Relaxed structures: Pnma Sb2Se3(101) on Fd-3m Si(110)

1 cell of Sb2Se3(101) on 3 of Si(110), with [010] along [1-10]; the film is strained by −2.5% and −3.8% in the plane and +2.6% along its normal. The learned potential PET-MAD placed the film on the substrate, for up to three pairs of terminations. DFT then relaxed up to 6 Å on each side of the interface, with the rest of the substrate held and the rest of the film rigid, and the same atoms of each slab alone.

The interface (6 H, 24 Sb, 36 Se and 72 Si atoms), relaxed in r2SCAN+rVV10:
138
Lattice="3.8403 0 0 0 16.293 0 0 0 64" pbc="T T F"
H 0.008 2.223 7.005
H 1.932 4.58 7.005
H 0.008 7.654 7.005
H 1.932 10.011 7.005
H 0.008 13.085 7.005
H 1.932 15.443 7.005
Si 1.927 0.02 8.221
Si 0.008 1.355 8.222
Si 1.927 5.451 8.221
Si 0.008 6.786 8.222
Si 1.927 10.882 8.221
Si 0.008 12.217 8.222
Si 0.006 2.723 10.121
Si 1.927 4.077 10.12
Si 0.006 8.154 10.121
Si 1.927 9.508 10.12
Si 0.006 13.585 10.121
Si 1.927 14.939 10.12
Si 1.922 0.004 12.035
Si 0.004 1.359 12.034
Si 1.922 5.435 12.035
Si 0.004 6.79 12.034
Si 1.922 10.866 12.035
Si 0.004 12.221 12.034
Si 0 2.716 13.948
Si 1.92 4.073 13.948
Si 0 8.146 13.948
Si 1.92 9.504 13.948
Si 0 13.578 13.948
Si 1.92 14.935 13.948
Si 1.92 0 15.868
Si 0 1.358 15.868
Si 1.92 5.431 15.868
Si 0 6.789 15.868
Si 1.92 10.862 15.868
Si 0 12.22 15.868
Si 0 2.716 17.789
Si 1.92 4.073 17.789
Si 0 8.146 17.789
Si 1.92 9.504 17.789
Si 0 13.578 17.789
Si 1.92 14.935 17.789
Si 1.92 0 19.709
Si 0 1.358 19.709
Si 1.92 5.431 19.709
Si 0 6.789 19.709
Si 1.92 10.862 19.709
Si 0 12.22 19.709
Si 0 2.716 21.629
Si 1.92 4.073 21.629
Si 0 8.146 21.629
Si 1.92 9.504 21.629
Si 0 13.578 21.629
Si 1.92 14.935 21.629
Si 1.92 0 23.549
Si 0 1.358 23.549
Si 1.92 5.431 23.549
Si 0 6.789 23.549
Si 1.92 10.862 23.549
Si 0 12.22 23.549
Si 1.904 4.067 25.442
Si 3.835 8.188 25.405
Si 3.826 2.71 25.496
Si 1.924 9.514 25.471
Si 0.005 13.55 25.512
Si 1.919 14.938 25.514
Si 1.856 5.581 27.216
Si 3.784 6.906 27.345
Si 0.08 12.056 27.348
Si 1.901 0.021 27.474
Si 3.802 1.386 27.469
Si 1.994 10.704 27.494
Si 1.741 4.283 29.108
Si 3.822 8.481 29.066
Si 3.675 2.965 29.243
Si 0.1 13.408 29.225
Si 2.03 14.73 29.207
Si 1.901 9.675 29.667
Se 1.407 5.863 30.793
Se 3.379 2.286 31.464
Se 2.416 15.294 31.495
Sb 0.388 13.189 31.909
Sb 3.335 4.731 32.541
Se 2.646 11.184 33.15
Sb 1.183 0.977 33.73
Sb 0.815 8.917 34.132
Se 1.266 3.553 34.415
Se 2.801 7.096 35.025
Se 0.851 14.195 34.977
Sb 2.748 12.376 35.549
Se 3.026 0.737 35.948
Se 0.878 10.071 36.392
Sb 3 3.254 36.724
Sb 3.002 7.657 37.725
Se 1.082 5.84 37.961
Sb 1.08 16.262 38.265
Se 1.081 2.619 38.628
Se 1.078 13.141 38.804
Se 3.001 16.22 40.117
Se 3 10.441 40.291
Sb 2.999 13.088 40.655
Se 2.995 7.228 40.955
Sb 1.078 5.419 41.194
Se 2.996 3.167 42.227
Sb 1.081 9.805 42.198
Sb 1.08 1.014 42.837
Se 1.079 12.246 43.078
Se 3.002 15.49 43.658
Se 1.079 5.976 43.83
Se 3.001 9.208 44.402
Sb 3.001 4.157 44.647
Se 1.08 2.001 45.256
Sb 3 11.646 45.29
Sb 3.002 16.049 46.291
Se 1.082 14.233 46.527
Sb 1.08 8.362 46.831
Se 1.081 11.012 47.194
Se 1.078 5.24 47.37
Se 3.001 8.32 48.683
Se 3 2.541 48.857
Sb 2.999 5.188 49.221
Se 2.995 15.621 49.521
Sb 1.078 13.812 49.76
Sb 1.081 1.905 50.764
Se 2.996 11.559 50.793
Sb 1.074 9.403 51.458
Se 1.082 4.359 51.621
Se 2.999 7.53 52.28
Se 1.077 14.403 52.381
Se 3.006 1.315 52.872
Sb 2.995 12.587 53.18
Se 1.078 10.448 53.818
Sb 3.003 3.688 53.868
Sb 2.994 8.056 54.871
Sb 1.086 0.297 55.36
Se 1.076 6.353 55.455
Se 1.084 2.923 55.747
Se 3.006 16.094 57.07

The strained slab of Pnma Sb2Se3(101) alone (24 Sb and 36 Se atoms), relaxed in r2SCAN+rVV10:
60
Lattice="3.8403 0 0 0 16.293 0 0 0 40.32" pbc="T T F"
Se 1.083 5.504 6.822
Se 3.002 2.427 8.149
Se 3.001 15.269 8.374
Sb 3.003 5.042 8.537
Sb 1.08 13.568 8.943
Sb 1.082 1.615 9.999
Se 3.001 11.159 10.032
Sb 1.081 9.03 10.689
Se 1.082 3.966 11.031
Se 3.001 7.212 11.526
Se 1.081 14.1 11.514
Se 3.002 0.922 12.241
Sb 3 12.235 12.381
Se 1.081 10.114 13.041
Sb 3 3.348 13.142
Sb 3.003 7.751 14.142
Se 1.083 5.934 14.379
Sb 1.08 0.063 14.683
Se 1.081 2.713 15.045
Se 1.079 13.235 15.221
Se 3.002 0.021 16.534
Se 3.001 10.535 16.708
Sb 3 13.182 17.073
Se 2.995 7.322 17.373
Sb 1.079 5.513 17.612
Se 2.997 3.261 18.645
Sb 1.082 9.899 18.615
Sb 1.08 1.108 19.254
Se 1.079 12.34 19.496
Se 3.003 15.584 20.075
Se 1.08 6.071 20.248
Se 3.001 9.302 20.819
Sb 3.001 4.251 21.064
Se 1.081 2.095 21.673
Sb 3 11.741 21.708
Sb 3.003 16.143 22.709
Se 1.083 14.327 22.945
Sb 1.08 8.456 23.249
Se 1.081 11.106 23.611
Se 1.079 5.335 23.787
Se 3.002 8.414 25.1
Se 3.001 2.635 25.274
Sb 3 5.282 25.639
Se 2.995 15.715 25.939
Sb 1.079 13.905 26.178
Sb 1.082 1.999 27.181
Se 2.997 11.653 27.211
Sb 1.074 9.497 27.876
Se 1.083 4.453 28.039
Se 2.999 7.624 28.697
Se 1.077 14.497 28.799
Se 3.006 1.409 29.29
Sb 2.995 12.681 29.598
Se 1.079 10.542 30.235
Sb 3.004 3.782 30.286
Sb 2.995 8.149 31.289
Sb 1.086 0.391 31.777
Se 1.076 6.447 31.872
Se 1.085 3.017 32.164
Se 3.006 16.188 33.487
